Relaxed surfaces of ZrTi2S (Cmcm)

Miller indices refer to the conventional cell with roughly a = 3.5 Å, b = 9.7 Å, c = 7.8 Å. A slab's termination, or an adsorbate's site, needn't be the most stable one. Unless it was free, the lattice is the bulk crystal's, which may come from another functional.

A (130) slab (8 S, 16 Ti and 8 Zr atoms), relaxed in RPBE:
32
Lattice="7.193 0 0 0 7.8276 0 0 0 23.574" pbc="T T F"
S 1.565 5.871 7.514
Zr 4.224 5.871 8.011
Ti 6.745 4.422 8.109
Ti 6.745 7.319 8.109
Ti 2.359 0.368 8.379
Ti 2.359 3.546 8.379
S 0.416 1.957 8.706
Zr 4.813 1.957 8.658
S 6.166 5.871 9.962
Zr 1.67 5.871 10.238
Ti 4.276 4.302 10.43
Ti 4.276 7.44 10.43
Ti 6.948 0.415 10.703
Ti 6.948 3.499 10.703
Zr 2.294 1.957 10.934
S 5.04 1.957 11.289
S 3.6 5.871 12.285
Zr 6.345 5.871 12.64
Ti 1.691 4.328 12.871
Ti 1.691 7.413 12.871
Ti 4.363 0.388 13.144
Ti 4.363 3.526 13.144
Zr 6.969 1.957 13.336
S 2.473 1.957 13.612
S 1.03 5.871 14.868
Zr 3.826 5.871 14.916
Ti 6.28 4.282 15.195
Ti 6.28 7.46 15.195
Ti 1.894 0.509 15.465
Ti 1.894 3.405 15.465
Zr 4.415 1.957 15.563
S 7.074 1.957 16.06

A (130) slab with OH added as an adsorbate (1 H, 1 O, 8 S, 16 Ti and 8 Zr atoms), relaxed in RPBE with the first 18 atoms held:
34
Lattice="7.193 0 0 0 7.8276 0 0 0 23.574" pbc="T T F"
S 1.565 5.871 6.264
Zr 4.224 5.871 6.761
Ti 6.745 4.422 6.859
Ti 6.745 7.319 6.859
Ti 2.359 0.368 7.129
Ti 2.359 3.546 7.129
Zr 4.813 1.957 7.408
S 0.416 1.957 7.456
S 6.166 5.871 8.712
Zr 1.67 5.871 8.988
Ti 4.276 4.302 9.18
Ti 4.276 7.44 9.18
Ti 6.948 0.415 9.453
Ti 6.948 3.499 9.453
Zr 2.294 1.957 9.684
S 5.04 1.957 10.039
S 3.6 5.871 11.035
Zr 6.345 5.871 11.39
Ti 1.684 4.322 11.604
Ti 1.683 7.42 11.602
Ti 4.374 0.385 11.905
Ti 4.374 3.531 11.905
Zr 6.969 1.959 12.056
S 2.478 1.958 12.346
S 1.069 5.871 13.548
Zr 3.755 5.873 13.682
Ti 6.33 4.276 14.009
Ti 6.33 7.468 14.005
Ti 1.897 0.496 14.186
Ti 1.897 3.418 14.188
Zr 4.442 1.958 14.291
S 7.092 1.957 14.769
O 5.513 5.875 15.145
H 5.275 5.879 16.084

A (130) slab with OH added as an adsorbate (1 H, 1 O, 8 S, 16 Ti and 8 Zr atoms), relaxed in RPBE with the first 18 atoms held:
34
Lattice="7.193 0 0 0 7.8276 0 0 0 23.574" pbc="T T F"
S 1.565 5.871 6.264
Zr 4.224 5.871 6.761
Ti 6.745 4.422 6.859
Ti 6.745 7.319 6.859
Ti 2.359 0.368 7.129
Ti 2.359 3.546 7.129
Zr 4.813 1.957 7.408
S 0.416 1.957 7.456
S 6.166 5.871 8.712
Zr 1.67 5.871 8.988
Ti 4.276 4.302 9.18
Ti 4.276 7.44 9.18
Ti 6.948 0.415 9.453
Ti 6.948 3.499 9.453
Zr 2.294 1.957 9.684
S 5.04 1.957 10.039
S 3.6 5.871 11.035
Zr 6.345 5.871 11.39
Ti 1.695 4.323 11.617
Ti 1.694 7.418 11.616
Ti 4.366 0.397 11.899
Ti 4.365 3.516 11.898
Zr 6.969 1.957 12.072
S 2.463 1.956 12.381
S 1.076 5.871 13.607
Zr 3.833 5.87 13.67
Ti 6.309 4.317 13.958
Ti 6.309 7.425 13.958
Ti 1.865 0.461 14.242
Ti 1.865 3.452 14.24
Zr 4.456 1.957 14.332
S 6.979 1.957 14.777
O 2.645 1.958 15.6
H 2.458 1.957 16.55

A (130) slab with OH added as an adsorbate (1 H, 1 O, 8 S, 16 Ti and 8 Zr atoms), relaxed in RPBE with the first 18 atoms held:
34
Lattice="7.193 0 0 0 7.8276 0 0 0 23.574" pbc="T T F"
S 1.565 5.871 6.264
Zr 4.224 5.871 6.761
Ti 6.745 4.422 6.859
Ti 6.745 7.319 6.859
Ti 2.359 0.368 7.129
Ti 2.359 3.546 7.129
Zr 4.813 1.957 7.408
S 0.416 1.957 7.456
S 6.166 5.871 8.712
Zr 1.67 5.871 8.988
Ti 4.276 4.302 9.18
Ti 4.276 7.44 9.18
Ti 6.948 0.415 9.453
Ti 6.948 3.499 9.453
Zr 2.294 1.957 9.684
S 5.04 1.957 10.039
S 3.6 5.871 11.035
Zr 6.345 5.871 11.39
Ti 1.701 4.316 11.59
Ti 1.707 7.418 11.654
Ti 4.37 0.395 11.909
Ti 4.364 3.521 11.891
Zr 6.983 1.963 12.065
S 2.477 1.967 12.371
S 0.956 5.803 13.475
Zr 3.796 5.964 13.747
Ti 6.261 4.298 13.925
Ti 6.371 7.51 13.867
Ti 1.905 3.447 14.197
Ti 1.926 0.552 14.319
Zr 4.434 2.005 14.3
S 7.086 2.011 14.787
O 2.845 6.999 15.508
H 3.47 7.253 16.207
